Relaxed structures from a DFT study of interstitial C near the interface of SiO2 on the polar faces of 4H-SiC

They can include metastable forms and reference structures, such as a clean host or a free molecule. Learned potentials proposed many of the starting structures, and made any amorphous part.

A periodic cell (C92H8O63Si120, charge -1, net moment 1 μB), relaxed in r2SCAN:
283
Lattice="11.0972 0 0 -0.4268 11.089 0 -0.8096 0.6209 25.9901" pbc="T T T"
C 4.031 4.639 0.528
C 3.121 7.645 0.629
C 0.925 5.314 0.727
C 6.104 6.893 0.702
C 8.224 9.069 0.701
C 5.25 9.919 0.743
C 10.81 0.144 0.777
C 7.9 1.083 0.787
C 4.888 1.668 0.775
C 1.858 2.403 0.773
C 9.964 3.069 0.789
C 6.99 3.917 0.826
C 9.14 6.098 0.807
C 0.145 8.317 0.81
C 2.291 10.582 0.756
Si 2.723 5.861 1.157
Si 3.608 2.908 1.26
Si 5.691 5.156 1.31
Si 7.804 7.355 1.339
Si 4.832 8.154 1.289
Si 1.862 8.852 1.339
Si 6.981 10.369 1.282
Si 1.432 0.68 1.373
Si 6.527 2.206 1.415
Si 0.567 3.59 1.379
Si 8.695 4.343 1.398
Si -0.263 6.609 1.427
Si 9.94 9.53 1.375
Si 3.985 11.098 1.426
Si 9.59 1.39 1.508
C 2.714 5.866 3.128
C 3.576 2.928 3.205
C 5.692 5.14 3.216
C 7.839 7.345 3.233
C 4.844 8.115 3.2
C 1.871 8.83 3.238
C 6.997 10.34 3.211
C 1.436 0.692 3.269
C 9.567 1.413 3.348
C 6.563 2.183 3.297
C 0.583 3.63 3.269
C 8.704 4.383 3.276
C -0.257 6.594 3.288
C 9.964 9.546 3.265
C 3.987 11.061 3.305
Si 2.305 4.15 3.831
Si 4.414 6.376 3.814
Si 1.464 7.096 3.846
Si 6.555 8.599 3.833
Si 6.132 0.455 3.886
Si 3.146 1.209 3.883
Si 0.179 1.916 3.925
Si 8.267 2.659 3.91
Si 5.268 3.414 3.867
Si 10.414 4.866 3.893
Si 7.404 5.62 3.858
Si 9.547 7.827 3.884
Si 3.571 9.332 3.876
Si 0.587 10.05 3.881
Si 8.691 10.775 3.905
C 4.425 6.368 5.732
C 6.561 8.585 5.744
C 6.143 0.436 5.781
C 3.152 1.196 5.789
C 0.174 1.917 5.807
C 8.274 2.654 5.793
C 5.283 3.405 5.771
C 2.311 4.15 5.751
C 10.416 4.87 5.779
C 7.415 5.617 5.757
C 1.464 7.094 5.752
C 9.557 7.827 5.775
C 3.579 9.319 5.778
C 0.595 10.05 5.784
C 8.698 10.775 5.792
Si 1.453 0.688 6.415
Si 9.555 1.415 6.397
Si 6.56 2.159 6.391
Si 3.582 2.916 6.401
Si 0.613 3.649 6.389
Si 8.703 4.383 6.382
Si 5.701 5.135 6.368
Si 2.735 5.867 6.385
Si -0.243 6.598 6.374
Si 7.838 7.347 6.367
Si 4.858 8.086 6.378
Si 1.88 8.816 6.395
Si 9.985 9.551 6.403
Si 6.989 10.296 6.405
Si 4.008 11.044 6.401
C 7.843 7.349 8.249
C 1.457 0.686 8.309
C 9.558 1.407 8.274
C 6.562 2.144 8.278
C 3.592 2.904 8.304
C 0.623 3.645 8.273
C 8.711 4.376 8.265
C 5.706 5.131 8.258
C 2.74 5.86 8.291
C -0.233 6.599 8.257
C 4.868 8.08 8.279
C 1.886 8.813 8.291
C 9.992 9.551 8.294
C 6.996 10.295 8.302
C 4.014 11.037 8.303
Si 9.144 6.131 8.839
Si 7.856 0.933 8.928
Si 1.89 2.417 8.937
Si 10.02 3.122 8.864
Si 6.973 3.876 8.85
Si 4.014 4.626 8.929
Si 1.035 5.363 8.919
Si 6.146 6.848 8.9
Si 3.17 7.582 8.926
Si 0.179 8.316 8.911
Si 8.279 9.061 8.914
Si 5.291 9.799 8.932
Si 2.312 10.537 8.926
Si -0.684 11.281 8.921
Si 4.863 1.668 8.95
C 10.038 3.106 10.728
C 6.972 3.86 10.705
C 9.149 6.13 10.691
C 7.866 0.933 10.842
C 1.894 2.42 10.846
C 4.025 4.622 10.841
C 1.04 5.355 10.834
C 6.154 6.841 10.8
C 3.181 7.579 10.836
C 0.18 8.306 10.805
C 8.285 9.055 10.811
C 5.298 9.794 10.839
C 2.314 10.534 10.816
C -0.681 11.285 10.816
C 4.867 1.662 10.882
Si 8.72 4.365 11.119
Si 1.462 0.684 11.422
Si 5.759 5.103 11.405
Si -0.269 6.572 11.412
Si 7.87 7.309 11.404
Si 1.884 8.809 11.432
Si 10.002 9.553 11.412
Si 9.576 1.436 11.469
Si 6.594 2.174 11.465
Si 3.589 2.911 11.513
Si 0.592 3.634 11.469
Si 2.753 5.855 11.471
Si 4.891 8.07 11.476
Si 7.011 10.287 11.453
Si 4.01 11.007 11.488
C 8.731 4.344 12.845
C 1.475 0.68 13.279
C 5.809 5.084 13.286
C -0.291 6.54 13.315
C 7.894 7.276 13.302
C 1.871 8.801 13.308
C 10.01 9.564 13.284
C 7.019 10.282 13.341
C 6.614 2.179 13.401
C 0.559 3.634 13.425
C 2.777 5.865 13.381
C 4.916 8.058 13.421
C 4.015 10.983 13.407
C 9.581 1.458 13.456
C 3.577 2.924 13.479
Si 7.629 5.444 13.818
Si 8.35 2.885 13.905
Si 10.188 4.8 13.871
Si 4.551 6.302 13.942
Si 1.414 7.079 13.917
Si 9.59 7.82 13.865
Si 0.612 10.049 13.902
Si 6.166 0.425 13.971
Si 3.163 1.147 13.977
Si 0.231 1.879 14.002
Si 5.343 3.415 13.978
Si 6.659 8.531 13.983
Si 3.553 9.219 14.039
Si 8.724 10.781 13.952
Si 2.244 4.198 14.058
C 8.713 4.416 15.17
H 1.25 7.154 15.364
O 9.539 7.946 15.496
O 0.665 10.212 15.549
O 6.061 0.391 15.585
O 2.974 1.008 15.61
O 5.516 3.62 15.61
O 4.8 6.159 15.572
O 6.991 8.563 15.617
O 8.731 10.518 15.586
O 0.473 1.672 15.657
O 2.001 4.469 15.677
O 3.329 8.935 15.653
Si 1.548 0.534 16.245
Si 8.489 9.006 16.155
H 8.693 4.458 16.255
Si 5.199 4.909 16.54
H 10.477 1.835 16.957
Si 6.265 0.712 17.14
Si 2.413 5.117 17.115
O 2.455 6.733 17.101
Si 3.12 8.218 17.108
O 7.496 1.749 17.261
O 3.896 4.562 17.427
O 4.934 1.425 17.735
O 6.296 5.261 17.667
O 4.604 8.126 17.729
O 8.772 8.94 17.72
O 10.098 1.574 17.81
O 1.247 11.469 17.842
O 6.127 10.371 17.863
O 2.167 9.088 18.078
Si 8.684 2.125 18.298
O 1.521 4.552 18.337
O 8.744 3.745 18.481
Si 5.608 9.023 18.613
O 8.977 6.444 18.682
Si 8.419 7.948 18.947
Si 1.518 10.287 18.953
Si 4.595 2.165 19.141
O 6.806 8.03 19.053
O 3.03 2.548 19.23
Si 5.921 4.994 19.268
O 5.526 3.437 19.41
Si 8.745 5.033 19.466
Si 1.919 3.638 19.637
O 0.108 9.911 19.629
O 8.326 1.34 19.657
H 4.874 5.886 19.755
O 4.816 9.489 19.92
O 0.561 2.922 20.149
O 7.276 5.184 20.133
O 2.515 10.643 20.196
O 5.001 1.097 20.27
O 9.083 8.522 20.287
O 9.859 4.81 20.605
Si 4.082 10.704 20.671
Si -0.934 9.596 20.827
O 2.481 4.549 20.874
Si 8.769 1.084 21.184
Si -0.472 3.53 21.257
O 9.367 10.918 21.301
O 9.564 2.409 21.671
O 1.1 6.556 21.785
O 7.404 0.854 21.994
O -0.155 8.898 22.063
Si 1.711 5.103 22.201
O 4.613 10.566 22.19
O 0.442 4.098 22.48
Si 0.211 7.493 22.763
Si 5.699 11.568 22.93
O 9.934 6.707 23.164
O 5.292 1.716 23.463
O 2.612 5.263 23.518
O 8.73 4.468 24.113
O 1.119 7.675 24.09
O 2.024 9.984 24.219
O 6.375 10.812 24.182
O 2.693 1.57 24.31
O 9.553 2.003 24.303
O 5.056 5.98 24.331
O 3.849 8.175 24.268
O 6.576 8.316 24.291
O -0.02 11.465 24.341
O 8.807 10.286 24.395
O 4.294 3.542 24.498
Si 9.523 5.863 24.476
H 4.181 10.377 24.565
Si 3.753 5.003 24.657
Si 4.269 1.877 24.809
Si 5.245 7.517 24.823
Si 2.335 8.505 24.763
Si 7.322 9.703 24.825
Si 1.504 11.361 24.875
Si 9.596 11.654 24.899
Si 8.671 3.135 25.063
O -0.173 5.627 25.3
O 8.508 6.803 25.34
O 7.286 2.23 25.384
C 4.201 11.098 25.363
H 1.001 3.028 25.664
H 6.195 4.482 25.724
H -0.686 8.897 25.704

A periodic cell (C92H8O63Si120, charge +2), relaxed in r2SCAN:
283
Lattice="11.0972 0 0 -0.4268 11.089 0 -0.8096 0.6209 25.9901" pbc="T T T"
C 4.056 4.649 0.482
C 4.936 1.638 0.599
C 3.162 7.637 0.601
C 5.446 9.861 0.613
C 7.972 1.05 0.745
C 1.883 2.392 0.728
C 7.031 3.898 0.749
C 0.95 5.312 0.701
C 6.164 6.879 0.667
C 8.304 9.019 0.732
C 2.313 10.553 0.704
C 10.841 0.126 0.751
C 10.004 3.066 0.783
C 9.172 6.083 0.797
C 0.186 8.295 0.781
Si 3.618 2.913 1.218
Si 2.736 5.848 1.162
Si 6.598 2.186 1.34
Si 5.733 5.127 1.282
Si 4.857 8.035 1.309
Si 1.887 8.82 1.337
Si 7.135 10.347 1.344
Si 3.997 11.071 1.312
Si 1.458 0.676 1.361
Si 0.601 3.59 1.373
Si 8.733 4.331 1.385
Si -0.232 6.592 1.429
Si 7.858 7.31 1.38
Si 10.02 9.511 1.391
Si 9.644 1.391 1.508
C 3.625 2.904 3.135
C 2.749 5.85 3.102
C 1.476 0.672 3.233
C 6.596 2.159 3.215
C 0.622 3.616 3.244
C 8.735 4.367 3.249
C 5.731 5.122 3.172
C 7.875 7.325 3.236
C 4.888 8.101 3.166
C 1.907 8.811 3.211
C 7.047 10.317 3.203
C 4.056 11.025 3.177
C 9.609 1.397 3.329
C -0.223 6.579 3.274
C 10.009 9.528 3.254
Si 3.19 1.184 3.833
Si 5.311 3.395 3.836
Si 2.341 4.129 3.816
Si 4.447 6.343 3.806
Si 1.494 7.076 3.848
Si 6.601 8.574 3.846
Si 6.178 0.443 3.856
Si 0.22 1.905 3.92
Si 8.303 2.643 3.891
Si 10.448 4.849 3.89
Si 7.44 5.596 3.861
Si 9.589 7.809 3.896
Si 3.604 9.312 3.852
Si 0.628 10.034 3.882
Si 8.748 10.763 3.916
C 6.172 0.422 5.736
C 3.195 1.173 5.731
C 5.317 3.388 5.727
C 2.349 4.129 5.718
C 7.445 5.6 5.738
C 4.458 6.355 5.703
C 1.496 7.078 5.733
C 6.591 8.57 5.727
C 3.613 9.31 5.736
C 0.21 1.901 5.784
C 8.301 2.637 5.761
C 10.447 4.853 5.76
C 9.588 7.813 5.765
C 0.628 10.034 5.764
C 8.731 10.76 5.778
Si 1.489 0.672 6.402
Si 9.586 1.403 6.393
Si 6.59 2.145 6.379
Si 3.619 2.896 6.381
Si 0.645 3.634 6.384
Si 8.733 4.365 6.378
Si 5.733 5.117 6.36
Si 2.766 5.849 6.378
Si -0.212 6.581 6.376
Si 7.869 7.331 6.37
Si 4.887 8.073 6.372
Si 1.912 8.802 6.389
Si 10.017 9.535 6.408
Si 7.019 10.284 6.4
Si 4.042 11.03 6.389
C 8.735 4.362 8.245
C 5.729 5.117 8.235
C -0.208 6.586 8.244
C 7.866 7.338 8.236
C 1.486 0.675 8.284
C 9.582 1.397 8.256
C 6.585 2.131 8.253
C 3.618 2.888 8.274
C 0.649 3.633 8.254
C 2.765 5.846 8.27
C 4.89 8.068 8.258
C 1.913 8.801 8.272
C 10.017 9.54 8.281
C 7.018 10.285 8.281
C 4.039 11.024 8.277
Si 6.996 3.863 8.842
Si 9.167 6.118 8.835
Si 7.879 0.923 8.922
Si 4.887 1.655 8.942
Si 1.915 2.405 8.928
Si 10.044 3.112 8.858
Si 4.037 4.612 8.919
Si 1.058 5.35 8.916
Si 6.168 6.835 8.894
Si 3.193 7.569 8.921
Si 0.203 8.305 8.909
Si 8.301 9.051 8.911
Si 5.313 9.788 8.927
Si 2.336 10.527 8.92
Si -0.658 11.271 8.915
C 10.055 3.098 10.714
C 6.988 3.851 10.69
C 9.166 6.122 10.679
C 7.882 0.925 10.828
C 1.911 2.411 10.83
C 4.041 4.611 10.823
C 1.056 5.345 10.821
C 6.169 6.831 10.787
C 3.197 7.569 10.822
C 0.198 8.298 10.794
C 8.299 9.049 10.801
C 5.313 9.785 10.827
C 2.331 10.526 10.804
C -0.663 11.277 10.802
C 4.884 1.651 10.866
Si 8.735 4.357 11.115
Si 1.476 0.678 11.42
Si 5.774 5.094 11.4
Si -0.253 6.563 11.409
Si 7.885 7.301 11.4
Si 1.901 8.801 11.43
Si 10.018 9.546 11.408
Si 9.591 1.428 11.464
Si 6.609 2.165 11.46
Si 3.605 2.902 11.506
Si 0.608 3.624 11.466
Si 2.768 5.845 11.464
Si 4.905 8.061 11.474
Si 7.023 10.282 11.453
Si 4.025 10.999 11.488
C 8.741 4.339 12.838
C 1.479 0.678 13.277
C 5.818 5.079 13.281
C -0.282 6.534 13.309
C 7.903 7.271 13.295
C 1.882 8.795 13.303
C 10.019 9.559 13.277
C 7.022 10.28 13.342
C 9.586 1.452 13.44
C 6.622 2.174 13.393
C 0.568 3.625 13.418
C 2.786 5.857 13.369
C 4.922 8.052 13.416
C 4.021 10.979 13.409
C 3.586 2.919 13.465
Si 7.639 5.438 13.814
Si 8.358 2.879 13.896
Si 10.198 4.793 13.866
Si 4.556 6.295 13.939
Si 1.424 7.071 13.91
Si 9.6 7.815 13.862
Si 0.622 10.044 13.898
Si 8.732 10.778 13.946
Si 6.168 0.426 13.979
Si 3.166 1.148 13.973
Si 0.226 1.874 14.007
Si 5.35 3.409 13.973
Si 6.664 8.525 13.978
Si 3.561 9.212 14.044
Si 2.251 4.192 14.051
C 8.721 4.406 15.163
H 1.265 7.144 15.358
O 9.542 7.948 15.494
O 0.681 10.211 15.546
O 6.037 0.431 15.599
O 2.962 1.036 15.607
O 5.509 3.61 15.609
O 4.789 6.152 15.572
O 6.989 8.563 15.613
O 8.735 10.521 15.581
O 0.422 1.656 15.672
O 2.004 4.466 15.671
O 3.342 8.925 15.665
Si 8.489 9.007 16.145
Si 1.534 0.549 16.227
H 8.703 4.448 16.249
Si 5.185 4.899 16.535
Si 2.404 5.111 17.11
O 2.443 6.728 17.117
Si 3.079 8.223 17.118
Si 6.208 0.716 17.163
H 10.381 1.684 17.156
O 7.417 1.771 17.344
O 3.884 4.547 17.434
O 6.277 5.26 17.671
O 8.755 8.948 17.717
O 4.874 1.381 17.827
O 4.528 8.163 17.827
O 1.22 11.506 17.834
O 6.093 10.374 17.874
O 9.98 1.47 18.012
O 2.084 9.091 18.063
O 1.503 4.547 18.337
Si 8.576 2.128 18.406
O 8.718 3.744 18.545
Si 5.591 9.04 18.646
O 8.957 6.456 18.704
Si 8.396 7.961 18.938
Si 1.474 10.313 18.92
O 6.785 8.038 19.067
Si 4.563 2.196 19.193
O 3.001 2.573 19.333
Si 5.881 5.021 19.262
O 5.506 3.457 19.441
Si 8.694 5.059 19.492
Si 1.881 3.68 19.66
H 4.822 5.904 19.742
O 0.074 10.002 19.656
O 8.105 1.438 19.814
O 4.896 9.554 20.015
O 0.527 2.974 20.214
O 7.224 5.22 20.151
O 2.509 10.651 20.159
O 9.059 8.554 20.283
O 4.968 1.166 20.396
O 9.788 4.847 20.663
Si 4.046 10.74 20.657
Si -1 9.666 20.804
O 2.423 4.641 20.888
Si 8.699 1.141 21.269
Si -0.521 3.586 21.297
O 9.256 10.958 21.314
O 9.523 2.448 21.748
O 0.999 6.684 21.723
O -0.239 9.029 22.096
Si 1.621 5.246 22.157
O 7.398 0.848 22.287
O 4.495 10.639 22.26
O 0.396 4.208 22.512
Si 0.139 7.608 22.728
Si 5.98 0.55 22.936
O 9.889 6.8 23.171
O 2.497 5.565 23.494
O 5.231 1.682 23.754
O 8.73 4.507 24.122
O 1.071 7.805 24.059
O 4.023 3.726 24.179
O 6.586 8.382 24.231
O 2.18 10.033 24.234
O 2.648 1.501 24.305
O 9.761 2.114 24.32
O 5.046 6.018 24.273
O 3.897 8.235 24.27
O 8.516 10.542 24.297
O -0.095 11.26 24.306
Si 9.52 5.914 24.457
O 5.901 10.721 24.528
Si 3.634 5.208 24.581
H 3.888 10.61 24.55
Si 4.035 2.242 24.707
Si 2.347 8.502 24.734
Si 5.283 7.526 24.793
Si 1.413 11.299 24.85
Si 9.995 0.618 24.885
Si 7.324 9.663 24.922
Si 8.768 3.168 25.055
C 4.726 10.585 25.232
O 7.452 2.11 25.329
O -0.171 5.676 25.277
O 8.486 6.839 25.333
H 0.983 3.034 25.622
H 6.254 4.511 25.644
H -0.648 8.873 25.675

A periodic cell (C92H8O63Si120), relaxed in r2SCAN:
283
Lattice="11.0972 0 0 -0.4268 11.089 0 -0.8096 0.6209 25.9901" pbc="T T T"
C 4.045 4.654 0.508
C 3.135 7.652 0.621
C 4.918 1.665 0.712
C 1.871 2.413 0.748
C 0.931 5.332 0.712
C 6.129 6.896 0.673
C 8.225 9.086 0.721
C 5.328 9.933 0.657
C 2.308 10.586 0.736
C 10.817 0.161 0.765
C 7.93 1.098 0.782
C 9.977 3.094 0.791
C 7.006 3.926 0.8
C 9.147 6.12 0.797
C 0.151 8.333 0.788
Si 3.625 2.915 1.228
Si 2.733 5.868 1.152
Si 5.707 5.162 1.294
Si 7.815 7.36 1.347
Si 4.862 8.152 1.254
Si 1.871 8.855 1.332
Si 7.015 10.399 1.33
Si 1.447 0.694 1.362
Si 6.552 2.218 1.394
Si 0.584 3.607 1.371
Si 8.707 4.363 1.394
Si -0.254 6.623 1.419
Si 9.957 9.546 1.373
Si 4.015 11.108 1.383
Si 9.611 1.415 1.51
C 2.726 5.871 3.113
C 1.451 0.697 3.25
C 3.597 2.929 3.171
C 5.707 5.148 3.195
C 7.849 7.354 3.228
C 4.861 8.127 3.167
C 1.882 8.835 3.223
C 7.01 10.35 3.218
C 9.583 1.423 3.342
C 6.576 2.19 3.272
C 0.6 3.638 3.255
C 8.715 4.394 3.266
C -0.246 6.604 3.276
C 9.977 9.555 3.254
C 4.015 11.056 3.255
Si 2.323 4.153 3.818
Si 4.427 6.383 3.797
Si 1.475 7.1 3.839
Si 6.566 8.603 3.833
Si 6.145 0.467 3.881
Si 3.165 1.21 3.857
Si 0.196 1.926 3.919
Si 8.28 2.669 3.903
Si 5.283 3.422 3.852
Si 10.428 4.874 3.886
Si 7.416 5.627 3.855
Si 9.56 7.835 3.882
Si 3.585 9.334 3.859
Si 0.601 10.056 3.874
Si 8.712 10.786 3.908
C 2.327 4.151 5.734
C 7.427 5.622 5.747
C 4.438 6.375 5.713
C 1.476 7.097 5.739
C 6.572 8.59 5.734
C 6.153 0.443 5.767
C 3.169 1.196 5.762
C 0.189 1.921 5.795
C 8.285 2.659 5.781
C 5.295 3.41 5.753
C 10.429 4.875 5.768
C 9.568 7.832 5.766
C 3.592 9.324 5.756
C 0.607 10.054 5.771
C 8.71 10.78 5.785
Si 1.468 0.691 6.405
Si 9.568 1.421 6.393
Si 6.571 2.165 6.385
Si 3.596 2.917 6.389
Si 0.627 3.653 6.382
Si 8.715 4.387 6.377
Si 5.713 5.14 6.36
Si 2.748 5.87 6.375
Si -0.231 6.602 6.37
Si 7.849 7.352 6.364
Si 4.868 8.09 6.371
Si 1.892 8.819 6.387
Si 9.997 9.555 6.4
Si 7 10.301 6.4
Si 4.02 11.047 6.394
C 5.716 5.133 8.246
C -0.222 6.601 8.248
C 7.853 7.352 8.241
C 1.469 0.688 8.296
C 9.568 1.41 8.265
C 6.572 2.147 8.268
C 3.602 2.904 8.29
C 0.634 3.647 8.262
C 8.722 4.378 8.255
C 2.75 5.862 8.278
C 4.877 8.082 8.268
C 1.897 8.815 8.28
C 10.002 9.554 8.285
C 7.005 10.298 8.292
C 4.024 11.038 8.291
Si 6.983 3.878 8.844
Si 9.154 6.132 8.833
Si 7.866 0.936 8.923
Si 4.873 1.669 8.944
Si 1.9 2.419 8.93
Si 10.031 3.125 8.858
Si 4.024 4.627 8.921
Si 1.045 5.365 8.913
Si 6.155 6.849 8.893
Si 3.18 7.583 8.919
Si 0.189 8.318 8.906
Si 8.289 9.063 8.909
Si 5.3 9.801 8.927
Si 2.322 10.539 8.92
Si -0.673 11.284 8.915
C 10.046 3.106 10.721
C 6.98 3.86 10.696
C 9.158 6.13 10.683
C 7.874 0.933 10.835
C 1.902 2.42 10.838
C 4.033 4.621 10.83
C 1.048 5.354 10.826
C 6.162 6.84 10.791
C 3.189 7.578 10.827
C 0.189 8.307 10.797
C 8.293 9.056 10.804
C 5.306 9.794 10.832
C 2.322 10.534 10.809
C -0.672 11.285 10.809
C 4.875 1.661 10.873
Si 8.728 4.365 11.115
Si 1.469 0.685 11.42
Si 5.767 5.103 11.399
Si -0.26 6.571 11.406
Si 7.878 7.309 11.398
Si 1.893 8.808 11.427
Si 10.01 9.553 11.408
Si 7.018 10.288 11.45
Si 9.583 1.435 11.466
Si 6.602 2.173 11.46
Si 3.597 2.911 11.507
Si 0.6 3.632 11.466
Si 2.761 5.854 11.465
Si 4.899 8.068 11.471
Si 4.018 11.007 11.485
C 8.738 4.342 12.84
C 1.478 0.68 13.278
C 5.815 5.082 13.281
C -0.284 6.537 13.309
C 7.901 7.274 13.294
C 1.879 8.798 13.303
C 10.017 9.562 13.279
C 7.024 10.28 13.339
C 6.62 2.176 13.396
C 0.565 3.629 13.423
C 2.783 5.862 13.374
C 4.922 8.054 13.414
C 4.02 10.981 13.406
C 9.585 1.455 13.451
C 3.583 2.922 13.47
Si 7.635 5.442 13.813
Si 8.355 2.882 13.899
Si 10.195 4.797 13.867
Si 4.556 6.298 13.939
Si 1.421 7.075 13.912
Si 9.598 7.817 13.858
Si 0.62 10.046 13.897
Si 6.17 0.423 13.97
Si 3.166 1.148 13.972
Si 0.23 1.876 14.009
Si 5.349 3.411 13.972
Si 6.664 8.527 13.976
Si 3.561 9.213 14.036
Si 8.73 10.777 13.951
Si 2.25 4.194 14.053
C 8.718 4.412 15.165
H 1.259 7.148 15.359
O 9.546 7.94 15.49
O 0.68 10.206 15.545
O 6.062 0.392 15.586
O 2.97 1.022 15.606
O 5.519 3.611 15.605
O 4.799 6.15 15.57
O 6.994 8.555 15.611
O 8.736 10.51 15.585
O 0.447 1.656 15.671
O 2.009 4.458 15.674
O 3.347 8.916 15.652
Si 8.493 8.995 16.149
Si 1.547 0.535 16.237
H 8.698 4.452 16.252
Si 5.2 4.898 16.536
Si 6.243 0.685 17.148
H 10.429 1.727 17.062
Si 2.416 5.099 17.114
O 2.452 6.716 17.106
Si 3.123 8.198 17.103
O 7.465 1.728 17.311
O 3.9 4.546 17.428
O 6.296 5.248 17.667
O 8.771 8.914 17.716
O 4.906 1.378 17.759
O 4.594 8.102 17.756
O 1.248 11.471 17.837
O 10.044 1.476 17.915
O 6.114 10.342 17.864
O 2.17 9.082 18.064
O 1.526 4.525 18.337
Si 8.636 2.085 18.365
O 8.741 3.704 18.518
Si 5.611 8.996 18.623
O 8.979 6.412 18.69
Si 8.424 7.919 18.939
Si 1.524 10.281 18.931
O 6.812 8.006 19.061
Si 4.595 2.147 19.155
O 3.031 2.528 19.271
Si 5.912 4.978 19.262
O 5.532 3.415 19.404
Si 8.733 5.008 19.483
Si 1.915 3.625 19.645
O 0.121 9.899 19.616
O 8.218 1.344 19.748
H 4.859 5.86 19.752
O 4.849 9.474 19.952
O 7.261 5.17 20.14
O 0.556 2.913 20.169
O 2.528 10.634 20.178
O 5.023 1.089 20.3
O 9.099 8.496 20.277
O 9.834 4.786 20.638
Si 4.085 10.69 20.66
Si -0.926 9.581 20.8
O 2.47 4.549 20.879
Si 8.769 1.051 21.23
Si -0.48 3.514 21.276
O 9.374 10.901 21.279
O 9.564 2.379 21.704
O 1.072 6.559 21.771
O -0.15 8.917 22.059
O 7.477 0.721 22.171
Si 1.692 5.113 22.192
O 4.59 10.57 22.209
O 0.437 4.096 22.494
Si 0.194 7.504 22.745
Si 5.637 11.609 22.912
O 9.908 6.74 23.152
O 5.292 1.814 23.378
O 2.591 5.316 23.511
O 8.694 4.516 24.121
O 1.097 7.689 24.081
O 2.059 9.985 24.242
O 2.751 1.48 24.321
O 9.653 2.113 24.32
O 5.067 5.998 24.299
O 3.836 8.173 24.256
O 6.521 8.431 24.25
O 8.557 10.515 24.329
O -0.073 11.388 24.328
O 4.242 3.576 24.448
O 5.994 10.897 24.44
Si 9.498 5.908 24.468
H 3.989 10.407 24.541
Si 3.74 5.05 24.633
Si 4.301 1.94 24.755
Si 5.243 7.533 24.798
Si 2.322 8.485 24.759
Si 9.985 0.635 24.893
Si 7.207 9.785 24.887
Si 1.452 11.335 24.864
Si 8.696 3.186 25.069
C 4.51 11.059 25.22
O -0.198 5.662 25.29
O 8.476 6.849 25.327
O 7.345 2.205 25.364
H 0.998 3.044 25.64
H 6.217 4.506 25.697
H -0.681 8.909 25.682
